Relaxed structures from a DFT study of W at the coincidence interface of Mo(110) with β-Si3N4(0001)

They can include metastable forms and reference structures, such as a clean host or a free molecule. Learned potentials proposed many of the starting structures, and made any amorphous part.

A periodic cell (Mo89N64Si48W), relaxed in r2SCAN with the first 43 atoms held:
202
Lattice="0 7.7175 0 -13.6428 0 0 -1.589 -1.1952 25.0863" pbc="T T T"
Mo -8.42 0.877 0.298
Mo -11.044 1.123 0.42
Mo -5.679 1.087 0.377
Mo -12.134 3.573 0.398
Mo -6.43 3.648 0.365
Mo -1.152 3.65 0.389
Mo -9.145 3.692 0.401
Mo -12.894 6.326 0.419
Mo -1.97 6.362 0.403
Mo -0.095 1.065 0.539
Mo -3.803 3.901 0.468
Mo -4.747 6.328 0.488
Mo -2.956 1.171 0.599
Mo -10.226 6.048 0.669
Mo -7.429 6.262 0.733
N -11.529 1.501 22.033
N -2.222 1.028 22.066
N -6.637 1.457 22.091
Si -14.833 2.458 22.116
N -9.056 4.964 22.099
N -4.761 5.199 22.065
N -13.46 5.405 22.12
Si -10.848 -0.092 22.189
Si -8.401 1.648 22.213
Si -4.013 3.615 22.18
N -2.261 3.849 22.215
Si -1.586 5.47 22.223
Si -7.99 6.339 22.232
N -9.079 0.025 22.329
N -4.514 -0.034 23.431
Si -12.052 2.371 23.426
N -13.751 2.521 23.428
Si -2.784 0.249 23.51
Si -5.623 1.343 23.496
Si -12.49 5.491 23.542
Si -5.175 6.053 23.508
N -11.491 -0.788 23.635
N -8.998 2.539 23.582
N -4.45 2.666 23.573
N -11.335 4.028 23.596
Si -9.538 4.213 23.588
N -6.906 6.341 23.62
N -2.11 6.243 23.74
Mo -10.156 2.355 2.578
Mo -7.411 2.399 2.602
Mo -0.171 4.973 2.603
Mo -11.984 7.514 2.644
Mo -6.502 -0.108 2.72
Mo -12.905 2.391 2.698
Mo -4.704 2.437 2.675
Mo -1.974 2.444 2.658
Mo -11.082 4.908 2.684
Mo -8.314 4.923 2.745
Mo -5.596 4.965 2.724
Mo -2.884 5.009 2.678
Mo -9.25 7.546 2.683
Mo -1.073 7.535 2.671
Mo -3.81 7.554 2.68
Mo -13.807 1.113 4.889
Mo -11.074 1.098 4.896
Mo -8.356 1.106 4.886
Mo -5.607 1.119 4.891
Mo -2.882 1.116 4.908
Mo -11.993 3.662 4.893
Mo -9.255 3.66 4.888
Mo -6.516 3.673 4.909
Mo -3.78 3.691 4.91
Mo -1.069 3.697 4.907
Mo -12.893 6.248 4.889
Mo -10.174 6.247 4.899
Mo -7.435 6.253 4.919
Mo -4.708 6.253 4.915
Mo -1.974 6.261 4.91
Mo -11.993 -0.179 7.12
Mo -9.252 -0.175 7.113
Mo -6.518 -0.177 7.143
Mo -3.784 -0.173 7.143
Mo -1.07 -0.17 7.135
Mo -12.899 2.4 7.126
Mo -10.165 2.39 7.107
Mo -7.423 2.404 7.116
Mo -4.694 2.405 7.123
Mo -1.98 2.406 7.138
Mo -13.806 4.966 7.148
Mo -11.082 4.959 7.121
Mo -8.353 4.966 7.114
Mo -5.595 4.976 7.142
Mo -2.882 4.986 7.157
Mo -11.082 1.124 9.322
Mo -8.335 1.12 9.321
Mo -5.629 1.056 9.316
Mo -9.251 3.673 9.332
Mo -6.535 3.698 9.298
Mo -10.166 6.225 9.347
Mo -7.432 6.236 9.348
Mo -12.884 6.254 9.334
Mo -2.901 1.088 9.369
Mo -13.832 1.161 9.366
Mo -11.958 3.66 9.379
Mo -3.786 3.695 9.391
Mo -1.079 3.699 9.393
W -4.725 6.243 9.433
Mo -1.998 6.267 9.421
Mo -9.195 -0.149 11.404
Mo -4.759 2.422 11.372
Mo -1.044 -0.177 11.547
Mo -12.021 -0.144 11.469
Mo -7.405 2.415 11.491
Mo -13.593 4.969 11.502
Mo -6.489 -0.088 11.625
Mo -10.198 2.339 11.589
Mo -12.896 2.358 11.587
Mo -8.324 4.842 11.556
Mo -10.978 5.031 11.591
Mo -5.673 5.04 11.647
Mo -2.082 2.272 11.726
Mo -2.871 5.001 11.666
Mo -3.799 -0.07 11.755
N -2.349 0.674 13.135
N -11.553 1.412 13.348
N -6.792 1.326 13.45
N -2.362 3.642 13.361
Si -4.108 3.514 13.499
N -9.135 4.979 13.521
N -4.658 5.185 13.497
Si -1.351 6.1 13.468
Si -10.9 -0.303 13.574
Si -8.53 1.592 13.579
Si -14.305 3.35 13.592
Si -8.013 6.331 13.573
N -9.169 -0.045 13.661
N -13.666 5.001 13.79
N -4.596 0.015 14.711
Si -2.837 0.254 14.805
Si -5.703 1.398 14.832
N -11.363 3.85 14.842
Si -12.042 2.223 14.853
Si -9.613 4.072 14.902
Si -5.246 6.095 14.857
N -13.783 2.462 14.977
N -8.916 2.474 15.013
N -4.617 2.769 14.975
Si -12.44 5.213 15.013
N -7.006 6.262 14.986
N -2.034 6.437 15
N -11.453 6.654 15.025
N -2.326 1.085 16.283
N -11.589 1.398 16.337
N -6.628 1.424 16.344
Si -1.226 2.456 16.331
N -2.275 3.879 16.283
N -4.77 5.279 16.34
Si -10.857 -0.2 16.424
N -9.098 -0.013 16.4
Si -8.385 1.604 16.416
Si -4.044 3.669 16.355
N -9.114 4.897 16.375
N -13.433 5.296 16.447
Si -1.552 5.487 16.379
Si -8.038 6.29 16.407
N -4.566 0.014 17.736
Si -2.808 0.212 17.745
Si -5.615 1.433 17.77
Si -12.112 2.267 17.762
N -13.883 2.408 17.779
N -8.864 2.47 17.848
N -4.551 2.842 17.803
N -11.39 3.877 17.797
Si -9.623 4.063 17.817
Si -5.28 6.118 17.783
N -7.046 6.279 17.842
N -2.049 6.335 17.819
Si -12.434 5.297 17.861
N -11.368 6.704 17.871
N -2.288 1.032 19.202
N -11.603 1.439 19.211
N -6.598 1.463 19.227
Si -1.228 2.445 19.219
N -2.272 3.867 19.239
N -4.794 5.264 19.224
Si -10.841 -0.152 19.293
N -9.082 0.023 19.32
Si -8.362 1.632 19.291
Si -4.032 3.671 19.252
N -9.101 4.908 19.253
N -13.434 5.345 19.287
Si -1.564 5.481 19.278
Si -8.036 6.316 19.294
Si -2.8 0.191 20.648
Si -12.102 2.321 20.624
N -13.867 2.448 20.641
N -11.359 -0.964 20.747
N -4.561 0.003 20.676
Si -5.607 1.427 20.663
N -8.862 2.483 20.728
N -4.522 2.813 20.691
N -11.382 3.932 20.715
Si -9.605 4.087 20.704
Si -12.428 5.352 20.709
Si -5.279 6.105 20.669
N -7.037 6.31 20.731
N -2.074 6.306 20.732

A periodic cell (Mo89N64Si48W), relaxed in r2SCAN with the first 43 atoms held:
202
Lattice="0 7.7175 0 -13.6428 0 0 -1.589 -1.1952 25.0863" pbc="T T T"
Mo -8.42 0.877 0.298
Mo -11.044 1.123 0.42
Mo -5.679 1.087 0.377
Mo -12.134 3.573 0.398
Mo -6.43 3.648 0.365
Mo -1.152 3.65 0.389
Mo -9.145 3.692 0.401
Mo -12.894 6.326 0.419
Mo -1.97 6.362 0.403
Mo -0.095 1.065 0.539
Mo -3.803 3.901 0.468
Mo -4.747 6.328 0.488
Mo -2.956 1.171 0.599
Mo -10.226 6.048 0.669
Mo -7.429 6.262 0.733
N -11.529 1.501 22.033
N -2.222 1.028 22.066
N -6.637 1.457 22.091
Si -14.833 2.458 22.116
N -9.056 4.964 22.099
N -4.761 5.199 22.065
N -13.46 5.405 22.12
Si -10.848 -0.092 22.189
Si -8.401 1.648 22.213
Si -4.013 3.615 22.18
N -2.261 3.849 22.215
Si -1.586 5.47 22.223
Si -7.99 6.339 22.232
N -9.079 0.025 22.329
N -4.514 -0.034 23.431
Si -12.052 2.371 23.426
N -13.751 2.521 23.428
Si -2.784 0.249 23.51
Si -5.623 1.343 23.496
Si -12.49 5.491 23.542
Si -5.175 6.053 23.508
N -11.491 -0.788 23.635
N -8.998 2.539 23.582
N -4.45 2.666 23.573
N -11.335 4.028 23.596
Si -9.538 4.213 23.588
N -6.906 6.341 23.62
N -2.11 6.243 23.74
Mo -10.156 2.355 2.577
Mo -7.411 2.399 2.602
Mo -0.172 4.974 2.603
Mo -11.985 7.514 2.644
Mo -6.502 -0.107 2.719
Mo -12.905 2.391 2.698
Mo -4.705 2.437 2.675
Mo -1.975 2.444 2.658
Mo -11.082 4.908 2.684
Mo -8.314 4.923 2.745
Mo -5.596 4.965 2.724
Mo -2.885 5.01 2.678
Mo -9.25 7.546 2.683
Mo -1.073 7.536 2.671
Mo -3.811 7.554 2.68
Mo -13.807 1.114 4.889
Mo -11.074 1.098 4.896
Mo -8.358 1.107 4.885
Mo -5.609 1.12 4.89
Mo -2.883 1.116 4.907
Mo -11.994 3.663 4.892
Mo -9.255 3.661 4.889
Mo -6.516 3.674 4.911
Mo -3.781 3.692 4.91
Mo -1.069 3.698 4.905
Mo -12.895 6.249 4.89
Mo -10.175 6.248 4.898
Mo -7.436 6.254 4.919
Mo -4.71 6.253 4.915
Mo -1.974 6.262 4.909
Mo -11.994 -0.178 7.12
Mo -9.253 -0.175 7.113
Mo -6.522 -0.176 7.141
Mo -3.786 -0.171 7.14
Mo -1.074 -0.169 7.136
Mo -12.899 2.401 7.124
Mo -10.166 2.39 7.107
Mo -7.424 2.405 7.117
Mo -4.694 2.405 7.125
Mo -1.982 2.407 7.137
Mo -13.807 4.966 7.147
Mo -11.083 4.96 7.121
Mo -8.353 4.967 7.115
Mo -5.597 4.977 7.143
Mo -2.883 4.986 7.155
Mo -11.082 1.125 9.322
Mo -8.337 1.119 9.321
Mo -5.632 1.054 9.316
Mo -9.253 3.674 9.332
Mo -6.537 3.698 9.298
Mo -10.167 6.226 9.348
Mo -7.431 6.236 9.349
Mo -12.886 6.253 9.334
W -2.902 1.092 9.372
Mo -13.83 1.16 9.363
Mo -11.96 3.661 9.379
Mo -3.788 3.697 9.39
Mo -1.081 3.698 9.391
Mo -4.73 6.245 9.431
Mo -2.001 6.266 9.418
Mo -9.197 -0.149 11.405
Mo -4.763 2.424 11.371
Mo -1.049 -0.177 11.543
Mo -12.024 -0.145 11.469
Mo -7.408 2.417 11.491
Mo -13.598 4.968 11.5
Mo -6.496 -0.088 11.628
Mo -10.2 2.34 11.589
Mo -12.897 2.359 11.588
Mo -8.325 4.843 11.555
Mo -10.979 5.032 11.592
Mo -5.673 5.041 11.648
Mo -3.798 -0.058 11.742
Mo -2.069 2.28 11.722
Mo -2.871 5.001 11.663
N -2.357 0.677 13.131
N -11.556 1.413 13.347
N -2.367 3.647 13.362
N -6.794 1.328 13.451
Si -4.112 3.517 13.498
N -9.138 4.981 13.521
N -4.666 5.187 13.497
Si -1.345 6.108 13.468
Si -10.903 -0.302 13.574
Si -8.532 1.594 13.58
Si -14.311 3.354 13.595
Si -8.017 6.332 13.574
N -9.172 -0.043 13.661
N -13.667 5.002 13.79
N -4.599 0.017 14.717
Si -2.841 0.257 14.803
Si -5.705 1.399 14.833
N -11.365 3.851 14.843
Si -12.044 2.225 14.853
Si -9.615 4.073 14.902
Si -5.25 6.098 14.859
N -13.785 2.465 14.977
N -8.918 2.475 15.014
N -4.62 2.771 14.974
Si -12.441 5.214 15.013
N -7.009 6.263 14.987
N -2.035 6.44 14.998
N -11.455 6.656 15.026
N -2.328 1.086 16.282
N -11.591 1.399 16.337
N -6.63 1.426 16.345
Si -1.228 2.457 16.331
N -2.277 3.881 16.283
N -4.773 5.28 16.34
Si -10.859 -0.198 16.425
N -9.1 -0.011 16.401
Si -8.387 1.606 16.417
Si -4.046 3.67 16.355
N -9.116 4.898 16.376
N -13.434 5.297 16.447
Si -1.553 5.489 16.378
Si -8.04 6.292 16.408
N -4.567 0.015 17.737
Si -2.81 0.213 17.744
Si -5.616 1.434 17.771
Si -12.113 2.268 17.762
N -13.885 2.409 17.779
N -8.866 2.471 17.849
N -4.552 2.843 17.803
N -11.391 3.878 17.797
Si -9.625 4.064 17.818
Si -5.282 6.119 17.783
N -7.048 6.28 17.842
N -2.051 6.336 17.819
Si -12.436 5.298 17.861
N -11.37 6.705 17.872
N -2.289 1.032 19.202
N -11.604 1.44 19.211
N -6.599 1.463 19.227
Si -1.229 2.446 19.219
N -2.273 3.868 19.238
N -4.795 5.264 19.224
Si -10.842 -0.151 19.293
N -9.083 0.024 19.32
Si -8.363 1.633 19.292
Si -4.033 3.672 19.251
N -9.102 4.909 19.254
N -13.435 5.345 19.287
Si -1.565 5.482 19.277
Si -8.037 6.317 19.295
Si -2.8 0.191 20.648
Si -12.102 2.321 20.624
N -13.868 2.449 20.641
N -11.359 -0.964 20.747
N -4.562 0.003 20.677
Si -5.607 1.428 20.663
N -8.862 2.483 20.729
N -4.522 2.813 20.691
N -11.383 3.932 20.715
Si -9.605 4.088 20.705
Si -12.428 5.352 20.709
Si -5.279 6.105 20.67
N -7.038 6.31 20.731
N -2.075 6.306 20.732

A periodic cell (Mo89N64Si48W), relaxed in r2SCAN with the first 43 atoms held:
202
Lattice="0 7.7175 0 -13.6428 0 0 -1.589 -1.1952 25.0863" pbc="T T T"
Mo -8.42 0.877 0.298
Mo -11.044 1.123 0.42
Mo -5.679 1.087 0.377
Mo -12.134 3.573 0.398
Mo -6.43 3.648 0.365
Mo -1.152 3.65 0.389
Mo -9.145 3.692 0.401
Mo -12.894 6.326 0.419
Mo -1.97 6.362 0.403
Mo -0.095 1.065 0.539
Mo -3.803 3.901 0.468
Mo -4.747 6.328 0.488
Mo -2.956 1.171 0.599
Mo -10.226 6.048 0.669
Mo -7.429 6.262 0.733
N -11.529 1.501 22.033
N -2.222 1.028 22.066
N -6.637 1.457 22.091
Si -14.833 2.458 22.116
N -9.056 4.964 22.099
N -4.761 5.199 22.065
N -13.46 5.405 22.12
Si -10.848 -0.092 22.189
Si -8.401 1.648 22.213
Si -4.013 3.615 22.18
N -2.261 3.849 22.215
Si -1.586 5.47 22.223
Si -7.99 6.339 22.232
N -9.079 0.025 22.329
N -4.514 -0.034 23.431
Si -12.052 2.371 23.426
N -13.751 2.521 23.428
Si -2.784 0.249 23.51
Si -5.623 1.343 23.496
Si -12.49 5.491 23.542
Si -5.175 6.053 23.508
N -11.491 -0.788 23.635
N -8.998 2.539 23.582
N -4.45 2.666 23.573
N -11.335 4.028 23.596
Si -9.538 4.213 23.588
N -6.906 6.341 23.62
N -2.11 6.243 23.74
Mo -10.155 2.355 2.577
Mo -7.409 2.399 2.603
Mo -0.169 4.973 2.603
Mo -11.983 7.514 2.644
Mo -6.5 -0.108 2.719
Mo -12.902 2.391 2.698
Mo -4.702 2.437 2.674
Mo -1.972 2.444 2.658
Mo -11.079 4.908 2.684
Mo -8.312 4.923 2.745
Mo -5.594 4.965 2.724
Mo -2.882 5.01 2.677
Mo -9.248 7.546 2.683
Mo -1.071 7.535 2.671
Mo -3.809 7.554 2.68
Mo -13.802 1.113 4.889
Mo -11.069 1.098 4.897
Mo -8.354 1.107 4.885
Mo -5.605 1.119 4.891
Mo -2.878 1.116 4.907
Mo -11.989 3.662 4.893
Mo -9.251 3.662 4.89
Mo -6.513 3.674 4.91
Mo -3.777 3.691 4.91
Mo -1.064 3.697 4.905
Mo -12.889 6.249 4.888
Mo -10.171 6.248 4.899
Mo -7.432 6.254 4.92
Mo -4.705 6.254 4.915
Mo -1.97 6.261 4.909
Mo -11.987 -0.178 7.121
Mo -9.245 -0.175 7.117
Mo -6.515 -0.175 7.141
Mo -3.778 -0.172 7.14
Mo -1.065 -0.169 7.134
Mo -12.893 2.401 7.126
Mo -10.16 2.391 7.109
Mo -7.418 2.405 7.118
Mo -4.688 2.405 7.122
Mo -1.975 2.406 7.136
Mo -13.8 4.967 7.147
Mo -11.076 4.96 7.123
Mo -8.348 4.968 7.115
Mo -5.591 4.978 7.141
Mo -2.875 4.985 7.152
Mo -11.077 1.127 9.323
Mo -8.328 1.119 9.323
Mo -5.623 1.051 9.314
Mo -9.246 3.675 9.337
Mo -6.53 3.696 9.294
Mo -12.879 6.254 9.334
Mo -2.891 1.089 9.365
Mo -13.826 1.163 9.365
Mo -11.953 3.663 9.381
Mo -3.78 3.695 9.382
Mo -1.074 3.701 9.389
Mo -10.159 6.227 9.351
Mo -7.419 6.232 9.357
Mo -4.718 6.245 9.425
Mo -1.992 6.269 9.417
Mo -9.191 -0.143 11.406
Mo -4.747 2.421 11.366
Mo -1.039 -0.176 11.544
Mo -12.017 -0.144 11.467
Mo -7.391 2.421 11.497
Mo -13.592 4.969 11.501
Mo -6.488 -0.092 11.626
Mo -10.193 2.343 11.588
Mo -12.891 2.36 11.588
Mo -8.311 4.846 11.557
Mo -10.97 5.039 11.6
Mo -2.072 2.272 11.723
W -5.652 5.018 11.651
Mo -2.857 4.996 11.654
Mo -3.792 -0.068 11.75
N -2.352 0.671 13.135
N -11.557 1.415 13.348
N -2.37 3.649 13.36
N -6.797 1.326 13.453
Si -4.113 3.502 13.495
N -9.155 4.986 13.519
N -4.702 5.172 13.495
Si -1.347 6.107 13.467
Si -10.905 -0.301 13.575
Si -8.533 1.596 13.579
Si -14.313 3.353 13.593
Si -8.027 6.334 13.572
N -9.176 -0.039 13.663
N -13.669 5.002 13.79
N -4.602 0.01 14.712
Si -2.842 0.252 14.804
Si -5.708 1.395 14.832
N -11.369 3.851 14.846
Si -12.047 2.224 14.853
Si -9.62 4.074 14.902
Si -5.263 6.096 14.864
N -13.789 2.464 14.976
N -8.919 2.478 15.014
N -4.619 2.765 14.974
Si -12.444 5.214 15.013
N -7.018 6.263 14.986
N -2.041 6.433 14.997
N -11.459 6.657 15.026
N -2.33 1.082 16.282
N -11.594 1.4 16.337
N -6.632 1.424 16.345
Si -1.231 2.454 16.331
N -2.28 3.878 16.283
N -4.778 5.276 16.339
Si -10.863 -0.198 16.425
N -9.104 -0.01 16.401
Si -8.389 1.607 16.416
Si -4.048 3.667 16.354
N -9.121 4.899 16.376
N -13.437 5.296 16.447
Si -1.556 5.485 16.378
Si -8.046 6.292 16.409
N -4.57 0.013 17.735
Si -2.812 0.211 17.745
Si -5.619 1.432 17.771
Si -12.115 2.267 17.762
N -13.887 2.407 17.779
N -8.867 2.472 17.849
N -4.554 2.841 17.803
N -11.394 3.878 17.798
Si -9.627 4.064 17.818
Si -5.285 6.117 17.783
N -7.05 6.279 17.841
N -2.054 6.334 17.819
Si -12.438 5.298 17.862
N -11.372 6.705 17.872
N -2.29 1.031 19.201
N -11.605 1.44 19.211
N -6.6 1.462 19.227
Si -1.231 2.445 19.219
N -2.274 3.867 19.238
N -4.797 5.263 19.224
Si -10.843 -0.151 19.293
N -9.084 0.023 19.32
Si -8.364 1.633 19.292
Si -4.035 3.67 19.251
N -9.103 4.909 19.254
N -13.436 5.345 19.288
Si -1.566 5.481 19.278
Si -8.039 6.317 19.295
Si -2.801 0.191 20.648
Si -12.103 2.321 20.625
N -13.868 2.448 20.641
N -11.36 -0.964 20.747
N -4.562 0.003 20.676
Si -5.608 1.427 20.663
N -8.863 2.483 20.729
N -4.523 2.813 20.691
N -11.384 3.932 20.715
Si -9.606 4.088 20.705
Si -12.429 5.352 20.709
Si -5.28 6.104 20.67
N -7.038 6.31 20.73
N -2.076 6.305 20.732

A periodic cell (Mo89N64Si48W), relaxed in r2SCAN with the first 43 atoms held:
202
Lattice="0 7.7175 0 -13.6428 0 0 -1.589 -1.1952 25.0863" pbc="T T T"
Mo -8.42 0.877 0.298
Mo -11.044 1.123 0.42
Mo -5.679 1.087 0.377
Mo -12.134 3.573 0.398
Mo -6.43 3.648 0.365
Mo -1.152 3.65 0.389
Mo -9.145 3.692 0.401
Mo -12.894 6.326 0.419
Mo -1.97 6.362 0.403
Mo -0.095 1.065 0.539
Mo -3.803 3.901 0.468
Mo -4.747 6.328 0.488
Mo -2.956 1.171 0.599
Mo -10.226 6.048 0.669
Mo -7.429 6.262 0.733
N -11.529 1.501 22.033
N -2.222 1.028 22.066
N -6.637 1.457 22.091
Si -14.833 2.458 22.116
N -9.056 4.964 22.099
N -4.761 5.199 22.065
N -13.46 5.405 22.12
Si -10.848 -0.092 22.189
Si -8.401 1.648 22.213
Si -4.013 3.615 22.18
N -2.261 3.849 22.215
Si -1.586 5.47 22.223
Si -7.99 6.339 22.232
N -9.079 0.025 22.329
N -4.514 -0.034 23.431
Si -12.052 2.371 23.426
N -13.751 2.521 23.428
Si -2.784 0.249 23.51
Si -5.623 1.343 23.496
Si -12.49 5.491 23.542
Si -5.175 6.053 23.508
N -11.491 -0.788 23.635
N -8.998 2.539 23.582
N -4.45 2.666 23.573
N -11.335 4.028 23.596
Si -9.538 4.213 23.588
N -6.906 6.341 23.62
N -2.11 6.243 23.74
Mo -10.156 2.355 2.578
Mo -7.411 2.399 2.602
Mo -0.171 4.973 2.603
Mo -11.984 7.514 2.644
Mo -6.502 -0.108 2.719
Mo -12.904 2.391 2.698
Mo -4.704 2.437 2.675
Mo -1.974 2.443 2.658
Mo -11.081 4.908 2.684
Mo -8.314 4.923 2.745
Mo -5.596 4.966 2.724
Mo -2.884 5.009 2.677
Mo -9.25 7.546 2.683
Mo -1.072 7.536 2.671
Mo -3.81 7.554 2.68
Mo -13.806 1.113 4.889
Mo -11.073 1.098 4.896
Mo -8.357 1.107 4.885
Mo -5.607 1.118 4.891
Mo -2.882 1.115 4.909
Mo -11.993 3.662 4.893
Mo -9.254 3.661 4.889
Mo -6.516 3.673 4.91
Mo -3.78 3.69 4.909
Mo -1.069 3.697 4.907
Mo -12.893 6.249 4.889
Mo -10.174 6.247 4.899
Mo -7.435 6.254 4.919
Mo -4.708 6.253 4.916
Mo -1.974 6.261 4.908
Mo -11.992 -0.178 7.119
Mo -9.251 -0.175 7.114
Mo -6.519 -0.175 7.141
Mo -3.782 -0.171 7.143
Mo -1.07 -0.171 7.136
Mo -12.899 2.4 7.127
Mo -10.165 2.39 7.108
Mo -7.422 2.404 7.116
Mo -4.693 2.406 7.124
Mo -1.98 2.406 7.137
Mo -13.806 4.966 7.148
Mo -11.081 4.958 7.122
Mo -8.352 4.967 7.115
Mo -5.596 4.976 7.142
Mo -2.881 4.986 7.156
Mo -11.082 1.124 9.322
Mo -8.334 1.118 9.321
Mo -5.628 1.053 9.316
Mo -9.25 3.673 9.333
Mo -6.534 3.697 9.297
Mo -10.164 6.225 9.348
Mo -7.43 6.235 9.349
Mo -12.884 6.253 9.334
Mo -2.9 1.092 9.37
Mo -13.831 1.159 9.366
Mo -11.958 3.66 9.38
Mo -3.786 3.698 9.39
Mo -1.079 3.698 9.392
Mo -4.729 6.244 9.43
W -1.999 6.266 9.419
Mo -9.193 -0.149 11.405
Mo -4.759 2.42 11.37
Mo -1.04 -0.172 11.549
Mo -12.018 -0.143 11.468
Mo -7.404 2.416 11.491
Mo -13.597 4.971 11.5
Mo -6.493 -0.09 11.627
Mo -10.197 2.341 11.589
Mo -12.895 2.361 11.587
Mo -8.322 4.842 11.555
Mo -10.976 5.032 11.594
Mo -5.672 5.04 11.649
Mo -2.081 2.275 11.727
Mo -2.873 5 11.665
Mo -3.798 -0.062 11.755
N -2.351 0.674 13.137
N -11.554 1.413 13.347
N -2.363 3.641 13.364
N -6.794 1.328 13.451
Si -4.109 3.512 13.499
N -9.139 4.98 13.52
N -4.663 5.182 13.498
Si -1.356 6.099 13.467
Si -10.901 -0.303 13.574
Si -8.531 1.594 13.579
Si -14.306 3.351 13.593
Si -8.016 6.331 13.573
N -9.171 -0.044 13.661
N -13.669 5.002 13.789
N -4.598 0.014 14.711
Si -2.839 0.254 14.805
Si -5.705 1.398 14.832
N -11.365 3.851 14.842
Si -12.043 2.224 14.853
Si -9.615 4.073 14.902
Si -5.249 6.095 14.858
N -13.784 2.463 14.977
N -8.918 2.475 15.014
N -4.618 2.767 14.975
Si -12.442 5.214 15.012
N -7.008 6.261 14.986
N -2.037 6.436 15
N -11.455 6.655 15.025
N -2.327 1.084 16.283
N -11.59 1.399 16.337
N -6.63 1.424 16.344
Si -1.227 2.456 16.331
N -2.276 3.879 16.284
N -4.772 5.278 16.34
Si -10.859 -0.199 16.424
N -9.099 -0.012 16.4
Si -8.386 1.605 16.417
Si -4.045 3.668 16.355
N -9.116 4.898 16.375
N -13.434 5.296 16.446
Si -1.553 5.487 16.379
Si -8.039 6.291 16.408
N -4.567 0.014 17.736
Si -2.809 0.212 17.745
Si -5.616 1.432 17.771
Si -12.113 2.267 17.762
N -13.884 2.408 17.779
N -8.865 2.471 17.848
N -4.552 2.842 17.803
N -11.391 3.878 17.797
Si -9.624 4.064 17.817
Si -5.282 6.118 17.783
N -7.047 6.279 17.842
N -2.05 6.335 17.819
Si -12.435 5.298 17.861
N -11.369 6.704 17.871
N -2.288 1.032 19.202
N -11.604 1.439 19.211
N -6.599 1.462 19.227
Si -1.229 2.445 19.219
N -2.273 3.867 19.239
N -4.794 5.263 19.224
Si -10.842 -0.152 19.293
N -9.082 0.023 19.32
Si -8.362 1.633 19.291
Si -4.033 3.671 19.251
N -9.101 4.909 19.254
N -13.434 5.345 19.287
Si -1.564 5.481 19.278
Si -8.037 6.316 19.294
Si -2.8 0.191 20.648
Si -12.102 2.321 20.624
N -13.867 2.449 20.641
N -11.359 -0.964 20.747
N -4.562 0.003 20.676
Si -5.607 1.427 20.663
N -8.862 2.483 20.728
N -4.522 2.813 20.691
N -11.383 3.932 20.715
Si -9.605 4.088 20.705
Si -12.428 5.352 20.709
Si -5.279 6.105 20.669
N -7.038 6.31 20.73
N -2.075 6.306 20.732
